Relaxed structures from a DFT study of gaseous GeCl2(NHMe2); name: dichloro(dimethylamine)germanium

They can include metastable forms and fragments. An ion may have rearranged or come apart. Learned potentials proposed many of the starting structures.

The neutral form of GeCl2(NHMe2) (2 C, 2 Cl, 1 Ge, 7 H and 1 N atoms, singlet), relaxed in ωB97X-D3(BJ):
13
pbc="F F F"
Ge -1.999 0.322 -0.374
Cl -1.857 2.429 0.372
Cl -2.577 -0.631 1.57
C 0.937 0.853 -0.699
N 0.055 0.049 0.164
C 0.415 -1.379 0.162
H 1.994 0.721 -0.418
H 0.801 0.53 -1.741
H 0.657 1.911 -0.613
H 0.081 0.41 1.116
H 1.469 -1.522 0.448
H -0.238 -1.915 0.862
H 0.261 -1.78 -0.85

The cation of GeCl2(NHMe2) (2 C, 2 Cl, 1 Ge, 7 H and 1 N atoms, charge +1, doublet), relaxed in ωB97X-D3(BJ):
13
pbc="F F F"
Ge 1.423 0.024 -1.332
Cl 3.052 -0.981 -0.451
Cl 1.51 2.119 -1.127
C -1.392 0.019 -0.664
N -0.091 -0.466 -0.11
C 0.141 0.003 1.292
H -1.543 -0.397 -1.669
H -1.364 1.116 -0.716
H -2.21 -0.298 -0.004
H -0.106 -1.488 -0.099
H 0.17 1.099 1.295
H 1.093 -0.399 1.658
H -0.684 -0.35 1.926

The anion of GeCl2(NHMe2) (2 C, 2 Cl, 1 Ge, 7 H and 1 N atoms, charge -1, doublet), relaxed in ωB97X-D3(BJ):
13
pbc="F F F"
Ge -1.833 1.282 0.647
Cl 1.894 -0.042 2.591
Cl -2.58 0.84 -1.492
C 0.773 0.767 -0.701
N -0.103 0.191 0.331
C -0.346 -1.241 0.098
H 1.734 0.228 -0.718
H 0.278 0.708 -1.681
H 0.965 1.821 -0.457
H 0.449 0.239 1.228
H 0.613 -1.784 0.081
H -0.958 -1.635 0.921
H -0.886 -1.375 -0.85

The neutral form of GeCl(NHMe2) (2 C, 1 Cl, 1 Ge, 7 H and 1 N atoms, doublet), relaxed in ωB97X-D3(BJ):
12
pbc="F F F"
Ge -0.109 1.342 -1.806
Cl -2.13 2.087 -1.137
C -0.011 0.548 1.111
N -0.223 -0.086 -0.2
C 0.699 -1.202 -0.447
H 0.991 0.978 1.13
H -0.741 1.346 1.235
H -0.111 -0.18 1.923
H -1.185 -0.408 -0.258
H 0.453 -1.668 -1.401
H 1.716 -0.808 -0.503
H 0.651 -1.946 0.353

The cation of GeCl(NHMe2) (2 C, 1 Cl, 1 Ge, 7 H and 1 N atoms, charge +1, singlet), relaxed in ωB97X-D3(BJ):
12
pbc="F F F"
Ge -0.071 1.437 -1.598
Cl -2.135 1.926 -1.467
C 0.031 0.562 1.143
N -0.25 -0.061 -0.179
C 0.661 -1.197 -0.475
H 1.034 0.996 1.13
H -0.708 1.339 1.343
H -0.014 -0.192 1.93
H -1.214 -0.389 -0.18
H 0.39 -1.644 -1.432
H 1.686 -0.827 -0.524
H 0.589 -1.951 0.31

The anion of GeCl(NHMe2) (2 C, 1 Cl, 1 Ge, 7 H and 1 N atoms, charge -1, triplet), relaxed in ωB97X-D3(BJ):
12
pbc="F F F"
Ge 2.828 -1.39 -1.217
Cl 2.52 0.926 -1.324
C -0.094 0.268 1.358
N -0.523 -0.679 0.339
C -1.136 0 -0.793
H 0.564 1.056 0.962
H 0.446 -0.264 2.145
H -0.974 0.742 1.81
H 0.303 -1.171 0
H -0.495 0.785 -1.221
H -1.354 -0.728 -1.579
H -2.084 0.455 -0.479
